Relaxed surfaces of NaLaTa2O7 (Cmc21)

Miller indices refer to the conventional cell with roughly a = 3.9 Å, b = 26.3 Å, c = 5.6 Å. A slab's termination, or an adsorbate's site, needn't be the most stable one. Unless it was free, the lattice is the bulk crystal's, which may come from another functional.

A (010) slab (2 La, 2 Na, 14 O and 4 Ta atoms), relaxed in r2SCAN:
22
Lattice="3.9568 0 0 0 5.5738 0 0 0 26.9246" pbc="T T F"
O 1.978 2.553 7.926
O 1.978 5.239 8.325
La 0 3.833 8.745
Ta 1.978 1.247 9.313
O 0 1.391 9.459
O 1.978 3.129 10.417
O 1.978 0.296 11.065
Na 0 1.373 12.118
O 0 4.159 12.071
Ta 1.978 4.176 12.095
O 1.978 2.516 13.181
O 1.978 5.303 13.743
Ta 1.978 1.389 14.829
Na 0 4.16 14.807
O 0 1.372 14.854
O 1.978 3.083 15.859
O 1.978 0.342 16.507
O 0 4.178 17.466
Ta 1.978 4.034 17.612
La 0 1.046 18.18
O 1.978 2.452 18.6
O 1.978 5.34 18.998
